Relaxed crystal structures

NaCu3O4 (Pm-3n), relaxed in r2SCAN:
{"group": "Pm-3n", "cell": {"a": 5.404}, "sites": [["Na", "2a", 0, 0, 0], ["Cu", "6c", 0.25, 0, 0.5], ["O", "8e", 0.25, 0.25, 0.25]]}

KCu3O4 (P4/mmm), relaxed in r2SCAN:
{"group": "P4/mmm", "cell": {"a": 5.434, "c": 3.905}, "sites": [["K", "1d", 0.5, 0.5, 0.5], ["Cu", "1a", 0, 0, 0], ["Cu", "2f", 0, 0.5, 0], ["O", "4j", 0.235, 0.235, 0]]}

AgCu3O4 (Pmmm), relaxed in r2SCAN:
{"group": "Pmmm", "cell": {"a": 6.425, "b": 2.865, "c": 5.149}, "sites": [["Ag", "1a", 0, 0, 0], ["Cu", "1b", 0.5, 0, 0], ["Cu", "2l", 0.2868, 0.5, 0.5], ["O", "4w", 0.284, 0, 0.2547]]}

AgCu3O4 (P2/m), relaxed in r2SCAN:
{"group": "P2/m", "cell": {"a": 6.081, "b": 2.829, "c": 10.906, "beta": 92.77}, "sites": [["Ag", "2m", 0.6123, 0, 0.3645], ["Cu", "2m", 0.8799, 0, 0.1141], ["Cu", "2n", 0.3816, 0.5, 0.1087], ["Cu", "2n", 0.1189, 0.5, 0.3598], ["O", "2m", 0.1808, 0, 0.063], ["O", "2m", 0.5766, 0, 0.1536], ["O", "2m", 0.9591, 0, 0.2856], ["O", "2m", 0.2693, 0, 0.438]]}

AgCu3O4 (P2/m), relaxed in HSE06:
{"group": "P2/m", "cell": {"a": 6.013, "b": 2.911, "c": 10.713, "beta": 90.31}, "sites": [["Ag", "2m", 0.6273, 0, 0.3664], ["Cu", "2m", 0.8805, 0, 0.1162], ["Cu", "2n", 0.3772, 0.5, 0.1165], ["Cu", "2n", 0.1254, 0.5, 0.3657], ["O", "2m", 0.1857, 0, 0.0608], ["O", "2m", 0.5702, 0, 0.1684], ["O", "2m", 0.9563, 0, 0.292], ["O", "2m", 0.2942, 0, 0.4383]]}

Cu3AuO4 (P2/m), relaxed in r2SCAN:
{"group": "P2/m", "cell": {"a": 6.056, "b": 2.912, "c": 10.702, "beta": 92.78}, "sites": [["Au", "2m", 0.6353, 0, 0.3627], ["Cu", "2m", 0.8832, 0, 0.1145], ["Cu", "2n", 0.3816, 0.5, 0.1131], ["Cu", "2n", 0.1356, 0.5, 0.3642], ["O", "2m", 0.1842, 0, 0.0638], ["O", "2m", 0.5796, 0, 0.1626], ["O", "2m", 0.9613, 0, 0.2913], ["O", "2m", 0.3119, 0, 0.4383]]}

CsCu3O4 (Cmmm), relaxed in r2SCAN:
{"group": "Cmmm", "cell": {"a": 10.764, "b": 5.455, "c": 4.957}, "sites": [["Cs", "2c", 0.5, 0, 0.5], ["Cu", "2a", 0, 0, 0], ["Cu", "4g", 0.2612, 0, 0], ["O", "8p", 0.1335, 0.2294, 0]]}

AgCu3O4 (Cmmm), relaxed in r2SCAN:
{"group": "Cmmm", "cell": {"a": 6.444, "b": 10.204, "c": 2.853}, "sites": [["Ag", "2a", 0, 0, 0], ["Cu", "2b", 0.5, 0, 0], ["Cu", "4f", 0.25, 0.25, 0.5], ["O", "8p", 0.2131, 0.3709, 0]]}

AgCu3O4 (P-6m2), relaxed in r2SCAN:
{"group": "P-6m2", "cell": {"a": 2.958, "c": 11.806}, "sites": [["Ag", "1c", "1/3", "2/3", 0], ["Cu", "1f", "2/3", "1/3", 0.5], ["Cu", "2g", 0, 0, 0.2605], ["O", "2h", "1/3", "2/3", 0.175], ["O", "2i", "2/3", "1/3", 0.3478]]}

Cu3AuO4 (P-6m2), relaxed in r2SCAN:
{"group": "P-6m2", "cell": {"a": 2.97, "c": 11.731}, "sites": [["Au", "1c", "1/3", "2/3", 0], ["Cu", "1f", "2/3", "1/3", 0.5], ["Cu", "2g", 0, 0, 0.2597], ["O", "2h", "1/3", "2/3", 0.1721], ["O", "2i", "2/3", "1/3", 0.3465]]}
